Relaxed crystal structures

TlAs3O8 (C2/c), relaxed in HSE06:
{"group": "C2/c", "cell": {"a": 8.429, "b": 11.837, "c": 8.973, "beta": 128.46}, "sites": [["Tl", "4e", 0, 0.6483, 0.25], ["As", "8f", 0.9451, 0.077, 0.0723], ["As", "4e", 0, 0.316, 0.25], ["O", "8f", 0.6931, 0.094, 0.8315], ["O", "8f", 0.9657, 0.2376, 0.0747], ["O", "8f", 0.1747, 0.0745, 0.3197], ["O", "8f", 0.0758, 0.0743, 0.9741]]}

CsAs3O8 (C2/c), relaxed in HSE06:
{"group": "C2/c", "cell": {"a": 8.592, "b": 11.724, "c": 9.04, "beta": 128.84}, "sites": [["Cs", "4e", 0, 0.6735, 0.25], ["As", "8f", 0.9444, 0.0761, 0.0725], ["As", "4e", 0, 0.3184, 0.25], ["O", "8f", 0.6928, 0.0928, 0.8319], ["O", "8f", 0.9645, 0.2384, 0.0754], ["O", "8f", 0.172, 0.0732, 0.3197], ["O", "8f", 0.0696, 0.0763, 0.9721]]}

TlAs3O8 (P-3), relaxed in HSEsol:
{"group": "P-3", "cell": {"a": 4.746, "c": 8.922}, "sites": [["Tl", "1a", 0, 0, 0], ["As", "1b", 0, 0, 0.5], ["As", "2d", "1/3", "2/3", 0.3131], ["O", "2d", "1/3", "2/3", 0.1313], ["O", "6g", 0.0176, 0.3148, 0.3807]]}
